Relaxed point defects in Ga27As26N (P1)

Each is one defect in a periodic cell, named by the atoms that it adds and removes. Nearby atoms may have rearranged, and its site needn't be the most stable one. Unless it was free, the lattice is the bulk crystal's, which may come from another functional.

Mo in place of one Ga atom (As52Ga53MoN2, charge -2, atomic moments summing to 0.9 μB), loosely relaxed in HSE06:
108
Lattice="-13.7637 0.0011 0.0001 -5.7343 13.1321 0.0014 -1.1463 -5.314 -13.2642" pbc="T T T"
Ga -14.912 -5.293 -13.249
Ga -8.036 -5.286 -13.241
As -13.782 5.423 -12.85
Ga -18.36 4.667 -12.754
As -6.913 5.421 -12.845
Ga -11.466 4.652 -12.741
As -11.472 2.239 -12.363
As -4.61 2.255 -12.361
Ga -16.067 1.444 -12.247
Ga -9.152 1.462 -12.22
As -9.178 -0.946 -11.853
Ga -13.755 -1.741 -11.751
As -16.066 -0.95 -11.788
Ga -6.859 -1.74 -11.742
As -13.774 -4.17 -11.407
As -6.887 -4.164 -11.4
Ga -10.314 8.196 -11.278
Ga -17.186 8.233 -11.247
As -17.207 5.792 -10.906
As -10.322 5.765 -10.887
Ga -8.067 4.83 -10.741
Ga -14.948 4.9 -10.739
Ga -5.834 1.76 -10.278
As -14.946 2.466 -10.346
Ga -12.609 1.75 -10.233
As -8.177 2.432 -10.218
As -5.675 -0.651 -9.876
As -12.708 -0.658 -9.849
Ga -10.24 -1.15 -9.616
Ga -3.298 -1.296 -9.526
As -10.304 -3.697 -9.445
As -9.145 9.338 -9.423
Ga -6.887 8.416 -9.308
Ga -13.797 8.455 -9.305
As -13.739 6.014 -8.947
As -6.883 5.992 -8.943
Ga -11.445 5.081 -8.808
Ga -18.329 5.208 -8.816
As -11.259 2.657 -8.427
As -4.563 2.764 -8.444
Ga -16.103 1.682 -8.279
Mo -9.155 1.055 -8.196
N -8.965 -0.79 -7.965
N -2.343 -0.357 -7.977
Ga -7.003 -1.115 -7.872
Ga -14.167 -1.023 -7.876
As -19.575 9.649 -7.51
As -12.621 9.583 -7.495
Ga -10.332 8.738 -7.378
Ga -17.22 8.886 -7.384
As -10.335 6.324 -7.009
As -17.238 6.431 -7.005
Ga -8.073 5.403 -6.883
Ga -14.975 5.513 -6.908
As -8.184 2.961 -6.665
As -14.97 3.069 -6.538
Ga -12.634 2.352 -6.443
Ga -5.841 2.352 -6.397
Ga -3.31 -0.782 -6.222
Ga -10.265 -0.549 -6.212
As -12.743 -0.062 -6.099
As -5.689 -0.068 -6.085
As -9.162 9.934 -5.602
As -16.059 10.077 -5.604
Ga -6.908 9.026 -5.43
Ga -13.833 9.078 -5.44
As -13.807 6.642 -5.059
As -6.922 6.606 -5.057
Ga -11.495 5.844 -4.919
Ga -4.607 5.865 -4.913
As -4.618 3.445 -4.557
Ga -9.16 2.649 -4.458
As -11.488 3.43 -4.55
Ga -2.31 2.646 -4.405
As -2.32 0.221 -4.158
As -9.187 0.239 -4.102
Ga -13.775 -0.551 -3.965
Ga -6.872 -0.559 -3.978
As -12.641 10.159 -3.582
As -5.756 10.161 -3.584
Ga -17.188 9.442 -3.513
Ga -10.323 9.416 -3.483
As -17.209 7.01 -3.093
As -10.335 6.989 -3.092
Ga -14.927 6.161 -2.948
Ga -8.041 6.163 -2.937
As -8.049 3.754 -2.573
As -14.931 3.752 -2.53
Ga -12.62 2.951 -2.447
Ga -5.747 2.965 -2.448
As -12.625 0.528 -2.092
As -5.763 0.539 -2.093
Ga -10.308 -0.255 -1.992
Ga -3.463 -0.26 -2.026
As -16.068 10.471 -1.595
As -9.186 10.471 -1.595
Ga -13.767 9.669 -1.467
Ga -6.878 9.671 -1.475
As -13.779 7.256 -1.09
As -6.898 7.268 -1.085
Ga -11.462 6.486 -0.97
Ga -4.587 6.502 -0.983
As -11.469 4.062 -0.595
As -4.598 4.077 -0.597
Ga -9.16 3.262 -0.452
Ga -2.308 3.263 -0.408
As -9.184 0.844 -0.114
As -2.303 0.835 -0.144
